Relaxed surfaces of Al (P4132)

Miller indices refer to the conventional cell with roughly a = 6.9 Å. A slab's termination, or an adsorbate's site, needn't be the most stable one. Unless it was free, the lattice is the bulk crystal's, which may come from another functional.

A (110) slab (Al80), relaxed in RPBE:
80
Lattice="7.0264 0 0 0 19.8736 0 0 0 23.8568" pbc="T T F"
Al 5.763 3.271 7.354
Al 3.02 4.181 7.354
Al 4.458 8.716 7.729
Al 4.325 18.61 7.729
Al 3.811 1.496 8.011
Al 4.972 5.956 8.011
Al 3.918 11.466 8.046
Al 4.865 15.86 8.046
Al 6.457 0.519 8.052
Al 2.326 6.933 8.052
Al 6.578 10.492 8.137
Al 2.205 16.834 8.137
Al 1.243 2.418 8.542
Al 0.513 5.035 8.542
Al 1.393 12.406 8.6
Al 0.364 14.92 8.6
Al 6.8 7.855 9.098
Al 1.983 19.471 9.098
Al 2.105 9.534 9.156
Al 6.678 17.792 9.156
Al 5.678 12.807 9.746
Al 3.105 14.52 9.746
Al 5.592 2.755 10.069
Al 3.191 4.698 10.069
Al 3.919 7.467 10.234
Al 4.864 19.859 10.234
Al 4.938 9.963 10.256
Al 3.845 17.363 10.256
Al 2.997 1.943 10.657
Al 5.786 5.509 10.657
Al 3.099 11.909 10.689
Al 5.684 15.418 10.689
Al 0.362 0.879 11.025
Al 1.394 6.573 11.025
Al 0.389 10.923 10.997
Al 1.367 16.403 10.997
Al 0.878 3.726 11.323
Al 0.878 13.663 11.409
Al 6.148 8.105 11.928
Al 2.635 9.304 11.928
Al 6.148 18.023 11.928
Al 2.635 19.221 11.928
Al 4.391 13.663 12.448
Al 4.391 3.726 12.534
Al 4.908 0.879 12.832
Al 3.875 6.573 12.832
Al 4.88 10.923 12.86
Al 3.903 16.403 12.86
Al 2.273 1.943 13.2
Al 6.51 5.509 13.2
Al 2.17 11.909 13.168
Al 6.612 15.418 13.168
Al 1.351 7.467 13.623
Al 0.331 9.963 13.601
Al 1.425 17.363 13.601
Al 0.406 19.859 13.623
Al 6.704 2.755 13.788
Al 2.079 4.698 13.788
Al 6.618 12.807 14.111
Al 2.165 14.52 14.111
Al 3.165 9.534 14.701
Al 5.618 17.792 14.701
Al 5.497 7.855 14.759
Al 3.286 19.471 14.759
Al 4.027 2.418 15.315
Al 4.756 5.035 15.315
Al 3.877 12.406 15.257
Al 4.906 14.92 15.257
Al 5.718 10.492 15.72
Al 3.065 16.834 15.72
Al 5.839 0.519 15.805
Al 1.459 1.496 15.846
Al 0.297 5.956 15.846
Al 2.944 6.933 15.805
Al 1.351 11.466 15.811
Al 0.405 15.86 15.811
Al 0.812 8.716 16.127
Al 0.945 18.61 16.127
Al 6.534 3.271 16.503
Al 2.249 4.181 16.503

A (110) slab with O added as an adsorbate (Al80O), relaxed in RPBE with the first 52 atoms held:
81
Lattice="7.0264 0 0 0 19.8736 0 0 0 23.8568" pbc="T T F"
Al 5.763 3.271 6.104
Al 3.02 4.181 6.104
Al 4.458 8.716 6.479
Al 4.325 18.61 6.479
Al 6.457 0.519 6.802
Al 3.811 1.496 6.761
Al 4.972 5.956 6.761
Al 2.326 6.933 6.802
Al 3.918 11.466 6.796
Al 4.865 15.86 6.796
Al 6.578 10.492 6.887
Al 2.205 16.834 6.887
Al 1.243 2.418 7.292
Al 0.513 5.035 7.292
Al 1.393 12.406 7.35
Al 0.364 14.92 7.35
Al 6.8 7.855 7.848
Al 1.983 19.471 7.848
Al 2.105 9.534 7.906
Al 6.678 17.792 7.906
Al 5.678 12.807 8.496
Al 3.105 14.52 8.496
Al 5.592 2.755 8.819
Al 3.191 4.698 8.819
Al 3.919 7.467 8.984
Al 4.938 9.963 9.006
Al 3.845 17.363 9.006
Al 4.864 19.859 8.984
Al 2.997 1.943 9.407
Al 5.786 5.509 9.407
Al 3.099 11.909 9.439
Al 5.684 15.418 9.439
Al 0.389 10.923 9.747
Al 1.367 16.403 9.747
Al 0.362 0.879 9.775
Al 1.394 6.573 9.775
Al 0.878 3.726 10.073
Al 0.878 13.663 10.159
Al 6.148 8.105 10.678
Al 2.635 9.304 10.678
Al 6.148 18.023 10.678
Al 2.635 19.221 10.678
Al 4.391 13.663 11.198
Al 4.391 3.726 11.284
Al 4.908 0.879 11.582
Al 3.875 6.573 11.582
Al 4.88 10.923 11.61
Al 3.903 16.403 11.61
Al 2.273 1.943 11.95
Al 6.51 5.509 11.95
Al 2.17 11.909 11.918
Al 6.612 15.418 11.918
Al 0.34 9.957 12.304
Al 1.425 17.366 12.343
Al 1.358 7.461 12.369
Al 0.414 19.86 12.377
Al 6.71 2.749 12.547
Al 2.071 4.691 12.562
Al 6.611 12.812 12.885
Al 2.173 14.535 12.856
Al 5.477 7.891 13.494
Al 3.125 9.578 13.463
Al 5.618 17.8 13.451
Al 3.285 19.501 13.526
Al 4.896 14.931 14.007
Al 4.019 2.463 14.066
Al 4.737 5.089 14.081
Al 3.828 12.41 14.073
Al 5.69 10.514 14.427
Al 5.839 0.559 14.527
Al 3.067 16.853 14.461
Al 1.466 1.526 14.599
Al 0.274 6.017 14.608
Al 2.921 6.986 14.578
Al 1.321 11.539 14.581
Al 0.403 15.866 14.55
Al 0.818 8.722 14.872
Al 0.947 18.626 14.874
Al 6.54 3.324 15.231
Al 2.228 4.224 15.258
O 0.192 10.364 15.547
